Relaxed structures from a DFT study of Si on Pd's site paired with one Pd vacancy in PdSi (Pnma)

They can include metastable forms and reference structures, such as a clean host or a free molecule. Learned potentials proposed many of the starting structures, and made any amorphous part.

A periodic cell (Pd46Si49), relaxed in r2SCAN:
95
Lattice="0 -10.3501 6.1305 0 10.3501 6.1305 -11.1664 0 -6.1305" pbc="T T T"
Pd -11.137 0.869 -4.96
Si -10.176 -2.58 -2.631
Si -10.187 0.865 -2.628
Si -10.184 4.317 -2.631
Pd -8.38 -0.819 -1.905
Pd -8.391 2.601 -1.887
Pd -8.343 -4.325 -1.839
Pd -11.162 -4.302 -1.185
Pd -5.583 -0.895 -1.2
Pd -5.595 2.559 -1.174
Si -7.395 -2.567 -0.484
Si -7.372 0.871 -0.443
Si -1.808 0.872 -0.45
Si -7.4 4.324 -0.42
Si -9.338 -7.746 0.417
Si -9.347 -4.311 0.443
Si -9.337 -0.879 0.426
Si -3.72 -0.787 0.417
Si -9.347 6.044 0.445
Si -9.345 2.604 0.461
Si -3.79 2.627 0.457
Pd -5.539 0.863 1.146
Pd -5.557 -6.118 1.165
Pd -11.149 -6.022 1.165
Si -5.644 -2.692 1.236
Pd -11.143 0.861 1.175
Pd -11.151 4.323 1.164
Pd -5.562 4.338 1.153
Pd -11.148 7.765 1.174
Pd -8.351 -9.476 1.88
Pd -8.345 -6.028 1.88
Pd -8.359 -2.59 1.865
Pd -2.807 -2.595 1.867
Pd -8.347 0.847 1.878
Pd -2.754 0.915 1.899
Pd -8.337 4.334 1.911
Pd -2.801 4.329 1.921
Pd -8.333 7.751 1.922
Si -6.562 -7.797 2.641
Si -0.989 -4.308 2.615
Si -6.515 -0.855 2.597
Si -0.98 -0.863 2.625
Si -6.549 2.595 2.593
Si -0.964 2.61 2.628
Si -6.538 9.5 2.586
Si -6.521 -4.416 2.662
Si -6.41 6.04 2.888
Si -4.613 -9.506 3.479
Si -4.621 -6.065 3.5
Si -10.188 -2.581 3.497
Si -4.602 -2.619 3.528
Si -10.185 0.848 3.499
Si -4.617 0.895 3.49
Si -10.188 4.317 3.498
Si -4.672 7.641 3.547
Si -4.664 4.453 3.552
Pd -2.809 -7.743 4.239
Pd -8.396 -4.306 4.222
Pd -2.819 -4.311 4.221
Pd -8.368 -0.879 4.227
Pd -2.815 -0.85 4.226
Pd -8.397 2.555 4.214
Pd -2.795 2.572 4.241
Pd -2.814 9.491 4.231
Pd -2.855 6.055 4.282
Pd -5.594 -0.87 4.92
Pd -5.591 2.652 4.921
Pd -0.023 -7.764 4.953
Pd -5.614 -4.33 4.97
Pd -0.014 -0.87 4.963
Pd -0.009 2.589 4.964
Pd -0.032 6.045 4.953
Si -1.816 -6.02 5.7
Si -7.405 -2.602 5.715
Si -1.833 -2.587 5.692
Si -7.389 0.859 5.669
Si -1.809 0.856 5.689
Si -7.352 4.291 5.656
Si -1.824 4.314 5.689
Si -1.834 7.768 5.71
Si -3.945 6.019 6.486
Si -3.772 -4.308 6.564
Si -9.336 -0.881 6.575
Si -3.791 -0.881 6.575
Si -3.759 2.599 6.555
Pd -5.562 0.893 7.248
Pd -5.56 -2.605 7.273
Pd -0.002 -2.594 7.304
Pd -2.802 -2.594 8.049
Pd -2.778 0.856 8.014
Pd -2.788 4.354 8.009
Si -0.989 2.599 8.744
Si -1 -4.312 8.766
Si -0.985 -0.866 8.759
Pd -0.013 -0.866 11.094

A periodic cell (Pd46Si49), relaxed in r2SCAN:
95
Lattice="0 -10.3501 6.1305 0 10.3501 6.1305 -11.1664 0 -6.1305" pbc="T T T"
Pd -11.147 0.863 -4.958
Si -10.181 -2.582 -2.637
Si -10.185 0.848 -2.626
Si -10.188 4.319 -2.634
Pd -8.388 -4.301 -1.89
Pd -8.377 -0.863 -1.889
Pd -8.398 2.586 -1.916
Pd -5.599 -0.801 -1.186
Pd -5.594 2.665 -1.204
Si -7.38 0.884 -0.452
Si -1.805 0.865 -0.454
Si -7.383 4.311 -0.472
Si -7.396 -6.046 -0.435
Si -7.3 -2.588 -0.437
Si -9.335 -4.303 0.438
Si -9.33 -0.892 0.44
Si -3.765 -0.78 0.413
Si -9.335 2.582 0.424
Si -3.773 2.622 0.423
Si -9.336 -7.742 0.453
Si -9.353 6.038 0.451
Pd -5.551 -6.063 1.14
Pd -5.549 0.935 1.138
Pd -5.562 4.362 1.117
Pd -11.13 -6.023 1.167
Pd -11.149 -2.594 1.17
Pd -11.136 0.851 1.169
Pd -11.154 4.31 1.17
Si -5.655 -2.634 1.409
Pd -8.354 -9.493 1.889
Pd -8.325 -5.996 1.904
Pd -8.341 -2.604 1.87
Pd -2.949 -2.595 1.861
Pd -8.344 0.834 1.876
Pd -2.765 0.887 1.893
Pd -8.347 4.304 1.889
Pd -2.774 4.327 1.886
Pd -8.351 7.771 1.893
Si -6.559 -7.774 2.591
Si -0.981 -4.315 2.617
Si -0.995 -0.868 2.62
Si -6.556 2.607 2.614
Si -0.969 2.607 2.627
Si -6.569 6.025 2.601
Si -6.541 9.483 2.626
Si -6.495 -0.779 2.656
Si -6.403 -4.404 2.921
Si -4.612 -9.436 3.481
Si -4.642 -5.919 3.547
Si -10.188 -2.587 3.494
Si -4.621 0.833 3.501
Si -10.192 0.856 3.497
Si -10.167 4.314 3.508
Si -4.613 4.263 3.454
Si -4.629 7.759 3.508
Si -4.636 -2.782 3.729
Pd -2.796 -7.765 4.232
Pd -8.387 -0.846 4.218
Pd -2.819 -0.842 4.215
Pd -8.387 2.563 4.236
Pd -2.807 2.577 4.242
Pd -2.825 6.05 4.234
Pd -2.827 9.476 4.226
Pd -8.364 -4.305 4.278
Pd -2.818 -4.323 4.256
Pd -0.014 -4.301 4.949
Pd -5.593 2.567 4.944
Pd -5.605 5.951 4.893
Pd -0.009 -7.756 4.963
Pd -5.601 -0.953 4.981
Pd -0.005 -0.88 4.961
Pd -0.021 2.583 4.96
Pd -0.01 6.04 4.953
Si -1.806 -6.044 5.7
Si -7.396 -2.583 5.679
Si -1.822 -2.575 5.688
Si -7.391 0.85 5.691
Si -1.807 0.851 5.689
Si -1.811 4.309 5.685
Si -1.849 7.761 5.71
Si -3.866 -4.31 6.495
Si -3.794 5.964 6.539
Si -9.348 -0.868 6.556
Si -3.759 -0.883 6.566
Si -3.782 2.591 6.581
Pd -5.572 -2.633 7.294
Pd -5.561 0.827 7.274
Pd -0.017 7.762 7.309
Pd -2.788 -2.612 8.014
Pd -2.774 0.866 8.02
Pd -2.783 4.309 8.043
Si -0.996 -4.311 8.752
Si -0.986 -0.873 8.755
Si -0.966 2.579 8.754
Pd -0.027 -0.869 11.091

A periodic cell (Pd46Si49), relaxed in r2SCAN:
95
Lattice="0 -10.3501 6.1305 0 10.3501 6.1305 -11.1664 0 -6.1305" pbc="T T T"
Pd -11.16 0.866 -4.951
Si -10.18 -2.577 -2.63
Si -10.171 0.849 -2.611
Si -10.183 4.313 -2.63
Pd -8.381 -4.318 -1.889
Pd -8.37 -0.86 -1.877
Pd -8.39 2.584 -1.896
Pd -5.601 2.519 -1.156
Pd -5.597 -0.793 -1.147
Si -7.382 -6.052 -0.453
Si -1.8 0.867 -0.458
Si -7.333 -2.594 -0.438
Si -7.314 0.872 -0.379
Si -7.399 4.291 -0.443
Si -9.343 -7.759 0.442
Si -9.356 -4.312 0.433
Si -9.34 -0.879 0.434
Si -3.728 -0.814 0.434
Si -9.35 2.598 0.419
Si -9.35 6.037 0.437
Si -3.793 2.582 0.469
Pd -11.141 -6.03 1.163
Pd -5.561 -5.99 1.182
Pd -11.163 -2.58 1.171
Pd -11.135 0.856 1.173
Pd -5.577 4.191 1.174
Pd -11.152 4.301 1.161
Pd -11.152 7.76 1.179
Si -5.655 -2.246 1.344
Pd -8.351 -9.486 1.905
Pd -8.351 -6.019 1.881
Pd -8.362 -2.619 1.86
Pd -2.856 -2.619 1.87
Pd -8.348 0.868 1.856
Pd -2.791 0.874 1.858
Pd -8.362 4.321 1.885
Pd -2.769 4.335 1.907
Pd -8.35 7.757 1.896
Si -6.557 -7.742 2.624
Si -0.98 -4.32 2.623
Si -6.502 -4.239 2.627
Si -0.977 -0.864 2.629
Si -6.522 2.422 2.582
Si -0.971 2.599 2.627
Si -6.546 5.982 2.597
Si -6.543 9.48 2.635
Si -6.492 -0.507 2.674
Si -4.679 0.929 3.346
Si -4.601 -9.477 3.496
Si -4.625 -6.071 3.502
Si -10.182 -2.585 3.497
Si -10.198 0.86 3.503
Si -10.181 4.323 3.501
Si -4.607 4.288 3.491
Si -4.636 7.763 3.505
Si -4.616 -2.604 3.622
Pd -2.811 -7.753 4.244
Pd -8.372 -4.292 4.232
Pd -2.827 -4.317 4.227
Pd -8.372 -0.845 4.223
Pd -2.833 -0.847 4.208
Pd -8.378 2.572 4.221
Pd -2.823 2.563 4.226
Pd -2.817 6.059 4.24
Pd -2.829 9.464 4.24
Pd -5.605 5.999 4.923
Pd -0.01 -7.754 4.959
Pd -5.608 -4.382 4.997
Pd -0.018 -4.297 4.953
Pd -0.018 -0.872 4.964
Pd -5.612 -0.836 5.005
Pd -5.604 2.611 4.997
Pd -0.031 2.579 4.955
Pd -0.019 6.042 4.958
Si -1.825 -6.035 5.705
Si -7.385 -2.569 5.684
Si -1.836 -2.573 5.677
Si -1.817 0.848 5.692
Si -7.392 0.877 5.712
Si -1.827 4.302 5.678
Si -1.828 7.768 5.718
Si -3.782 -4.327 6.577
Si -9.342 -0.858 6.574
Si -3.761 -0.857 6.56
Si -3.777 2.583 6.571
Si -3.782 5.98 6.551
Pd -5.57 -2.607 7.302
Pd -5.56 0.866 7.32
Pd -2.785 -2.594 8.024
Pd -2.769 0.867 8.038
Pd -2.77 4.294 8.033
Si -0.976 -4.309 8.762
Si -0.99 -0.866 8.763
Si -0.976 2.584 8.76
Pd -0.003 -0.868 11.093

A periodic cell (Pd46Si49), relaxed in r2SCAN:
95
Lattice="0 -10.3501 6.1305 0 10.3501 6.1305 -11.1664 0 -6.1305" pbc="T T T"
Si -10.198 -2.576 -2.655
Si -10.189 0.847 -2.615
Si -10.202 4.313 -2.644
Pd -8.382 -4.296 -1.877
Pd -8.372 -0.872 -1.885
Pd -8.396 2.594 -1.9
Pd -5.577 -0.769 -1.184
Pd -5.577 2.571 -1.165
Si -7.395 -6.061 -0.443
Si -7.278 -2.575 -0.433
Si -7.394 0.871 -0.441
Si -7.408 4.302 -0.434
Si -1.891 0.899 -0.258
Si -9.352 -7.75 0.435
Si -9.341 -4.299 0.435
Si -9.352 -0.884 0.435
Si -9.362 2.584 0.438
Si -9.357 6.036 0.441
Si -3.692 -0.579 0.463
Si -3.706 2.431 0.473
Pd -5.55 -6.097 1.167
Pd -11.141 -5.998 1.154
Pd -11.158 -2.598 1.177
Pd -11.13 0.853 1.159
Pd -5.536 0.914 1.195
Pd 0 0.866 1.211
Pd -11.158 4.318 1.17
Pd -5.571 4.309 1.157
Si -5.622 -2.623 1.401
Pd -2.906 -2.47 1.818
Pd -8.371 -9.492 1.887
Pd -8.346 -6.015 1.895
Pd -8.36 -2.589 1.866
Pd -8.34 0.839 1.883
Pd -2.771 4.208 1.874
Pd -8.367 4.308 1.902
Pd -8.349 7.761 1.904
Si -6.566 -7.775 2.634
Si -1 -4.304 2.615
Si -1.022 -0.866 2.571
Si -6.57 2.602 2.631
Si -0.987 2.592 2.588
Si -6.559 6.021 2.604
Si -6.544 9.504 2.624
Si -6.522 -4.407 2.683
Si -6.508 -0.8 2.667
Si -4.515 0.881 3.428
Si -4.585 -9.453 3.467
Si -4.598 -6.059 3.518
Si -10.202 -2.575 3.509
Si -10.198 0.853 3.5
Si -4.591 4.242 3.46
Si -10.195 4.316 3.519
Si -4.61 7.779 3.538
Si -4.586 -2.556 3.639
Pd -2.804 -7.75 4.202
Pd -8.393 -4.299 4.245
Pd -2.825 -4.269 4.202
Pd -8.388 -0.872 4.231
Pd -2.819 -0.803 4.2
Pd -2.797 2.528 4.215
Pd -8.414 2.567 4.229
Pd -2.834 6.017 4.221
Pd -2.828 9.493 4.21
Pd -0.011 -4.285 4.947
Pd -0.016 -0.888 4.948
Pd -5.592 2.566 4.944
Pd -0.025 2.589 4.949
Pd -5.606 5.94 4.897
Pd -0.024 6.033 4.949
Pd -0.039 -7.77 4.968
Pd -5.602 -4.335 4.995
Pd -5.595 -0.809 4.988
Si -1.816 -6.012 5.662
Si -7.399 -2.575 5.708
Si -1.834 -2.57 5.691
Si -7.399 0.867 5.687
Si -1.795 0.853 5.684
Si -1.822 4.299 5.681
Si -1.846 7.768 5.667
Si -3.791 6.021 6.547
Si -3.747 -4.354 6.578
Si -9.361 -0.873 6.567
Si -3.751 -0.867 6.571
Si -3.75 2.588 6.557
Pd -5.566 -2.586 7.317
Pd -5.564 0.88 7.293
Pd -0.015 7.734 7.291
Pd -2.787 -2.608 8.025
Pd -2.759 0.864 8.003
Pd -2.774 4.337 8.016
Si -1.007 -4.323 8.754
Si -0.984 -0.861 8.768
Si -0.969 2.58 8.755
Pd -0.04 -0.854 11.101

A periodic cell (Pd46Si49), relaxed in r2SCAN:
95
Lattice="0 -10.3501 6.1305 0 10.3501 6.1305 -11.1664 0 -6.1305" pbc="T T T"
Si -10.2 -2.582 -2.648
Si -10.188 0.844 -2.63
Si -10.193 4.318 -2.631
Pd -8.385 -4.285 -1.883
Pd -8.371 -0.884 -1.88
Pd -8.409 2.595 -1.905
Pd -5.575 -0.778 -1.256
Pd -5.595 2.621 -1.173
Si -1.822 0.738 -0.519
Si -7.402 -6.055 -0.446
Si -7.236 -2.581 -0.423
Si -7.384 0.869 -0.449
Si -7.418 4.306 -0.433
Si -3.599 -0.76 0.086
Si -9.354 -7.754 0.436
Si -9.35 -4.289 0.433
Si -9.344 -0.888 0.437
Si -9.354 2.565 0.437
Si -9.367 6.042 0.443
Si -3.737 2.596 0.457
Pd -5.521 0.907 1.134
Pd -0.002 0.855 1.15
Pd -5.551 -6.097 1.168
Pd -11.143 -6.03 1.172
Pd -11.157 -2.569 1.178
Pd -11.139 0.833 1.17
Pd -11.152 4.308 1.17
Pd -5.561 4.293 1.166
Si -5.577 -2.592 1.407
Pd -2.935 -2.539 1.834
Pd -8.367 -9.492 1.891
Pd -8.352 -6.005 1.884
Pd -8.354 -2.596 1.861
Pd -8.34 0.824 1.882
Pd -2.759 0.835 1.912
Pd -8.357 4.312 1.892
Pd -2.755 4.35 1.915
Pd -8.359 7.763 1.897
Si -6.57 -7.772 2.638
Si -1.01 -4.299 2.591
Si -1.006 -0.869 2.618
Si -6.562 2.573 2.603
Si -0.991 2.574 2.597
Si -6.547 6.024 2.621
Si -6.548 9.505 2.604
Si -6.508 -4.386 2.678
Si -6.503 -0.787 2.659
Si -4.587 -9.435 3.491
Si -4.593 -6.056 3.497
Si -10.194 -2.604 3.491
Si -10.188 0.864 3.488
Si -4.609 0.86 3.475
Si -10.179 4.331 3.505
Si -4.583 4.27 3.464
Si -4.6 7.77 3.569
Si -4.594 -2.593 3.661
Pd -2.793 -7.823 4.241
Pd -8.383 -4.294 4.238
Pd -2.812 -4.323 4.217
Pd -8.385 -0.879 4.24
Pd -2.829 -0.867 4.243
Pd -8.396 2.564 4.219
Pd -2.796 2.59 4.231
Pd -2.824 6.153 4.26
Pd -0.013 -7.734 4.949
Pd -0.011 -4.297 4.945
Pd -5.592 2.584 4.936
Pd -0.022 2.58 4.946
Pd -5.61 5.903 4.911
Pd -5.597 -4.362 5.007
Pd -0.011 -0.876 4.953
Pd -5.618 -0.834 5.007
Pd -0.022 6.018 4.956
Si -1.87 7.936 5.625
Si -1.816 -6.054 5.688
Si -7.389 -2.595 5.709
Si -1.826 -2.594 5.697
Si -7.406 0.874 5.695
Si -1.81 0.857 5.693
Si -1.821 4.343 5.673
Si -3.739 -4.3 6.578
Si -9.357 -0.871 6.573
Si -3.773 -0.857 6.581
Si -3.746 2.572 6.554
Si -3.788 5.969 6.562
Pd -5.561 -2.597 7.321
Pd -5.56 0.893 7.291
Pd -0.046 7.768 7.286
Pd -2.785 -2.53 8.048
Pd -2.765 0.821 8.035
Pd -2.757 4.277 8.038
Si -0.973 2.556 8.75
Si -0.998 -4.284 8.765
Si -1.075 -0.86 8.826
Pd -0.01 -0.866 11.048

A periodic cell (Pd46Si49), relaxed in r2SCAN:
95
Lattice="0 -10.3501 6.1305 0 10.3501 6.1305 -11.1664 0 -6.1305" pbc="T T T"
Pd -11.144 0.854 -4.956
Si -10.161 -2.586 -2.598
Si -10.165 0.84 -2.617
Si -10.181 4.325 -2.639
Pd -8.365 -0.967 -1.861
Pd -8.392 2.572 -1.895
Pd -11.163 -4.308 -1.221
Pd -5.575 -0.785 -1.186
Pd -5.603 2.592 -1.198
Si -7.455 -5.88 -0.501
Si -7.433 -2.8 -0.533
Si -1.806 0.863 -0.453
Si -7.397 0.837 -0.447
Si -7.412 4.311 -0.449
Si -9.234 -4.35 0.203
Si -3.759 -0.821 0.426
Si -9.34 2.584 0.429
Si -3.757 2.612 0.42
Si -9.362 6.04 0.437
Si -9.337 -7.771 0.468
Si -9.333 -0.871 0.46
Pd -5.579 -6.065 1.137
Pd -11.118 -6.017 1.151
Pd -11.13 -2.602 1.154
Pd -11.139 0.863 1.175
Pd -5.548 0.946 1.163
Pd -11.145 4.301 1.165
Pd -5.574 4.319 1.153
Pd -11.148 7.774 1.181
Si -5.717 -2.508 1.291
Pd -8.349 -9.533 1.917
Pd -8.343 -6.021 1.917
Pd -8.338 -2.623 1.859
Pd -2.821 -2.594 1.864
Pd -8.344 0.875 1.902
Pd -2.76 0.878 1.888
Pd -2.761 4.323 1.893
Pd -8.364 4.351 1.893
Pd -8.355 7.705 1.916
Si -6.587 -7.757 2.601
Si -6.526 -4.357 2.639
Si -0.971 -4.315 2.61
Si -0.962 -0.867 2.641
Si -6.583 2.629 2.63
Si -0.956 2.608 2.608
Si -6.559 9.465 2.631
Si -6.524 -0.753 2.672
Si -6.655 6.013 2.668
Si -4.599 -9.462 3.482
Si -4.622 -6.04 3.479
Si -10.183 -2.598 3.475
Si -10.17 0.863 3.504
Si -4.606 0.879 3.5
Si -10.168 4.313 3.526
Si -4.608 4.274 3.469
Si -4.631 7.77 3.503
Si -4.614 -2.573 3.553
Pd -2.806 -7.751 4.223
Pd -8.386 -4.292 4.241
Pd -2.807 -4.311 4.225
Pd -8.38 -0.864 4.23
Pd -2.82 -0.857 4.215
Pd -2.796 2.587 4.226
Pd -8.399 2.659 4.247
Pd -2.826 6.055 4.236
Pd -2.811 9.462 4.23
Pd -5.597 2.567 4.948
Pd -0.013 2.58 4.946
Pd -5.628 5.973 4.88
Pd -0.013 -7.789 4.968
Pd -5.601 -4.316 4.966
Pd -5.602 -0.842 4.99
Pd -0.007 -0.849 4.973
Pd -0.024 6.04 4.964
Si -1.807 -6.031 5.691
Si -7.406 -2.58 5.707
Si -1.816 -2.582 5.688
Si -7.417 0.895 5.694
Si -1.81 0.86 5.691
Si -1.811 4.313 5.683
Si -1.813 7.763 5.704
Si -3.785 5.992 6.545
Si -3.773 -4.313 6.569
Si -9.34 -0.88 6.568
Si -3.756 -0.873 6.568
Si -3.772 2.584 6.563
Pd -5.573 -2.609 7.31
Pd -5.569 0.867 7.303
Pd -2.773 -2.599 8.027
Pd -2.766 0.861 8.022
Pd -2.771 4.307 8.024
Si -0.97 -0.882 8.743
Si -0.968 -4.312 8.755
Si -0.957 2.589 8.764
Pd -0.008 -0.863 11.078

A periodic cell (Pd46Si49), relaxed in r2SCAN:
95
Lattice="0 -10.3501 6.1305 0 10.3501 6.1305 -11.1664 0 -6.1305" pbc="T T T"
Pd -11.163 0.838 -4.955
Si -10.194 -2.6 -2.645
Si -10.186 0.856 -2.628
Si -10.187 4.322 -2.631
Pd -8.375 -4.277 -1.888
Pd -8.388 -0.898 -1.876
Pd -8.397 2.597 -1.91
Pd -5.615 -0.767 -1.215
Pd -5.594 2.595 -1.194
Si -7.403 -6.037 -0.448
Si -7.24 -2.598 -0.408
Si -7.395 0.874 -0.45
Si -1.816 0.87 -0.447
Si -7.411 4.306 -0.442
Si -9.356 -7.765 0.44
Si -9.355 -4.296 0.432
Si -9.35 -0.889 0.429
Si -3.798 -0.782 0.407
Si -9.356 2.571 0.435
Si -3.748 2.585 0.423
Si -9.361 6.049 0.435
Pd -11.162 0.84 1.145
Pd -5.552 -6.088 1.165
Pd -11.142 -6.037 1.175
Pd -5.551 0.933 1.162
Pd -11.152 4.307 1.169
Pd -5.563 4.287 1.159
Si -5.592 -2.569 1.454
Pd -2.919 -2.547 1.835
Pd -8.358 -9.502 1.898
Pd -8.346 -6.005 1.881
Pd -8.379 -2.593 1.858
Pd -8.36 0.823 1.881
Pd -2.768 0.818 1.915
Pd -8.358 4.316 1.887
Pd -2.757 4.265 1.915
Pd -8.345 7.766 1.894
Si -6.569 -7.782 2.608
Si -0.984 -4.297 2.617
Si -6.572 2.591 2.637
Si -0.978 2.561 2.629
Si -6.547 6.035 2.592
Si -6.546 9.503 2.604
Si -6.493 -4.38 2.687
Si -1.097 -0.882 2.678
Si -6.512 -0.767 2.672
Si -4.6 -9.448 3.452
Si -4.595 -6.036 3.499
Si -10.205 -2.586 3.486
Si -10.2 0.85 3.491
Si -4.603 0.894 3.52
Si -10.177 4.322 3.504
Si -4.583 4.252 3.466
Si -4.63 7.766 3.506
Si -4.479 -2.535 3.753
Pd -2.797 -7.736 4.235
Pd -8.384 -4.296 4.232
Pd -2.79 -4.233 4.24
Pd -8.373 -0.875 4.247
Pd -8.413 2.572 4.224
Pd -2.821 6.036 4.235
Pd -2.798 2.483 4.253
Pd -2.837 9.471 4.253
Pd -0.021 -7.759 4.945
Pd -0.032 -0.879 4.911
Pd -5.598 5.933 4.895
Pd -0.022 6.039 4.948
Pd -5.588 -4.353 5.002
Pd -0.003 -4.327 4.95
Pd -5.575 -0.812 4.966
Pd -5.607 2.616 4.961
Pd -0.013 2.601 4.95
Si -1.872 -2.432 5.632
Si -1.856 0.697 5.641
Si -1.814 -6.001 5.693
Si -7.394 -2.588 5.702
Si -7.414 0.873 5.701
Si -1.823 4.277 5.676
Si -1.832 7.752 5.69
Si -3.623 -0.863 6.334
Si -3.784 5.966 6.531
Si -3.74 -4.326 6.606
Si -9.373 -0.869 6.578
Si -3.742 2.579 6.589
Pd -5.55 -2.575 7.291
Pd -0.016 -2.577 7.277
Pd -5.547 0.874 7.275
Pd -0.022 7.78 7.311
Pd -2.781 -2.564 8.045
Pd -2.758 0.838 8.049
Pd -2.757 4.345 8.044
Si -1.007 -4.3 8.734
Si -0.991 2.563 8.727
Si -0.996 -0.866 8.767
Pd -0.024 -0.867 11.088

A periodic cell (Pd46Si49), relaxed in r2SCAN:
95
Lattice="0 -10.3501 6.1305 0 10.3501 6.1305 -11.1664 0 -6.1305" pbc="T T T"
Pd -11.144 0.875 -4.953
Si -10.182 -2.596 -2.642
Si -10.162 0.858 -2.616
Si -10.169 4.317 -2.596
Pd -8.384 -4.298 -1.859
Pd -8.378 -0.853 -1.881
Pd -8.396 2.69 -1.88
Pd -5.607 -0.771 -1.243
Pd -5.593 2.568 -1.19
Pd -11.164 6.04 -1.214
Si -1.81 0.869 -0.452
Si -7.466 4.459 -0.479
Si -7.403 -6.055 -0.441
Si -7.29 -2.57 -0.444
Si -7.404 0.909 -0.449
Si -9.24 6.032 0.214
Si -9.339 -7.744 0.432
Si -9.354 -4.303 0.441
Si -9.328 -0.89 0.435
Si -3.787 -0.799 0.399
Si -3.766 2.605 0.426
Si -9.334 2.575 0.47
Pd -5.592 4.306 1.136
Pd -5.561 -6.075 1.163
Pd -11.132 -6.037 1.175
Pd -11.142 -2.578 1.177
Pd -11.134 0.841 1.179
Pd -5.554 0.906 1.159
Pd -11.125 4.323 1.155
Pd -11.152 7.751 1.166
Si -5.676 -2.677 1.426
Pd -2.882 -2.584 1.837
Pd -8.353 -9.448 1.91
Pd -8.357 -5.975 1.903
Pd -8.347 -2.632 1.869
Pd -8.342 0.798 1.905
Pd -2.763 0.874 1.887
Pd -8.354 4.335 1.923
Pd -2.774 4.314 1.895
Pd -8.35 7.744 1.92
Si -6.583 -7.746 2.625
Si -0.972 -4.312 2.616
Si -0.97 -0.873 2.605
Si -6.594 2.606 2.598
Si -0.955 2.602 2.639
Si -6.567 6.028 2.617
Si -6.58 9.489 2.58
Si -6.516 -0.81 2.669
Si -6.636 -4.413 2.759
Si -4.597 -9.443 3.459
Si -4.622 -6.052 3.488
Si -10.163 -2.589 3.527
Si -10.166 0.842 3.508
Si -4.614 0.879 3.49
Si -10.183 4.332 3.499
Si -4.613 4.278 3.458
Si -4.642 7.765 3.501
Si -4.597 -2.58 3.632
Pd -2.793 -7.741 4.223
Pd -2.825 -4.313 4.222
Pd -2.808 -0.868 4.21
Pd -8.396 2.557 4.234
Pd -2.805 2.577 4.226
Pd -2.808 6.056 4.242
Pd -2.826 9.474 4.223
Pd -8.376 -0.978 4.25
Pd -0.012 -7.766 4.949
Pd -5.605 2.59 4.936
Pd -5.598 5.962 4.919
Pd -5.624 -4.339 4.968
Pd -0.021 -4.298 4.967
Pd -0.001 -0.873 4.951
Pd -5.597 -0.811 4.986
Pd -0.016 2.553 4.972
Si -7.458 -2.762 5.646
Si -1.797 -6.031 5.694
Si -1.813 -2.583 5.692
Si -7.425 0.827 5.687
Si -1.806 0.847 5.687
Si -1.799 4.305 5.679
Si -1.82 7.771 5.697
Si -3.781 5.973 6.546
Si -3.761 -4.314 6.573
Si -9.34 -0.863 6.597
Si -3.765 -0.862 6.571
Si -3.765 2.593 6.554
Pd -5.596 -2.596 7.28
Pd -5.572 0.881 7.285
Pd -2.79 -2.588 8.029
Pd -2.763 0.871 8.015
Pd -2.759 4.312 8.022
Si -0.952 2.593 8.738
Si -0.976 -4.307 8.75
Si -0.97 -0.873 8.776
Pd -0.015 -0.841 11.104

A periodic cell (Pd46Si49), relaxed in r2SCAN:
95
Lattice="0 -10.3501 6.1305 0 10.3501 6.1305 -11.1664 0 -6.1305" pbc="T T T"
Pd -11.145 0.867 -4.955
Si -10.181 -2.588 -2.634
Si -10.162 0.843 -2.603
Si -10.178 4.346 -2.628
Pd -8.389 -4.282 -1.905
Pd -8.389 -0.894 -1.905
Pd -8.402 2.631 -1.918
Pd -11.161 -4.303 -1.154
Pd -11.161 -0.874 -1.154
Pd -5.601 -0.839 -1.175
Pd -5.603 2.596 -1.2
Si -7.403 -6.044 -0.472
Si -7.403 0.867 -0.472
Si -1.806 0.858 -0.448
Si -7.42 4.331 -0.442
Si -7.651 -2.588 -0.189
Si -9.333 -7.731 0.436
Si -3.771 -0.832 0.431
Si -9.333 2.554 0.436
Si -3.761 2.606 0.426
Si -9.35 6.035 0.434
Si -9.339 -4.184 0.508
Si -9.339 -0.992 0.508
Pd -5.55 -6.115 1.136
Pd -5.55 0.938 1.136
Pd -11.143 -6.054 1.174
Pd -11.154 -2.588 1.205
Pd -11.143 0.878 1.174
Pd -11.145 4.307 1.175
Pd -5.574 4.31 1.157
Pd -11.144 7.762 1.176
Si -5.791 -2.588 1.284
Pd -8.359 -9.479 1.892
Pd -8.355 -5.948 1.876
Pd -2.835 -2.588 1.887
Pd -8.355 0.772 1.876
Pd -2.759 0.876 1.891
Pd -8.359 4.302 1.892
Pd -2.779 4.321 1.899
Pd -8.346 7.762 1.883
Si -6.584 -7.77 2.611
Si -6.545 -4.409 2.629
Si -0.959 -4.315 2.627
Si -0.959 -0.861 2.627
Si -6.545 -0.768 2.628
Si -6.584 2.593 2.611
Si -0.966 2.592 2.625
Si -6.558 6.042 2.633
Si -6.558 9.482 2.633
Si -10.112 -2.588 3.429
Si -4.619 -9.488 3.493
Si -4.623 -6.043 3.468
Si -10.178 0.828 3.502
Si -4.623 0.867 3.468
Si -10.162 4.331 3.528
Si -4.619 4.312 3.493
Si -4.631 7.762 3.507
Si -4.551 -2.588 3.61
Pd -2.804 -7.756 4.232
Pd -2.795 -4.33 4.218
Pd -8.393 -4.246 4.217
Pd -8.393 -0.931 4.217
Pd -2.795 -0.846 4.218
Pd -8.402 2.543 4.213
Pd -2.804 2.58 4.232
Pd -2.822 6.051 4.235
Pd -2.822 9.473 4.235
Pd -5.603 2.577 4.931
Pd -0.011 -7.766 4.953
Pd -5.605 -4.333 4.955
Pd -5.605 -0.843 4.955
Pd -0.011 2.59 4.953
Pd -5.601 6.013 4.955
Pd -0.021 6.057 4.957
Si -1.801 -6.036 5.696
Si -7.394 -2.588 5.699
Si -1.828 -2.588 5.681
Si -7.42 0.843 5.689
Si -1.801 0.86 5.696
Si -1.806 4.316 5.682
Si -1.829 7.762 5.712
Si -3.765 -4.315 6.556
Si -9.35 -0.861 6.564
Si -3.765 -0.861 6.556
Si -3.761 2.568 6.557
Si -3.771 6.006 6.562
Pd -5.554 -2.588 7.281
Pd -5.574 0.864 7.288
Pd -2.781 -2.588 8.021
Pd -2.779 0.853 8.029
Pd -2.759 4.298 8.022
Si -0.982 -4.321 8.767
Si -0.982 -0.855 8.767
Si -0.966 2.582 8.756
Pd -0.021 -0.883 11.088
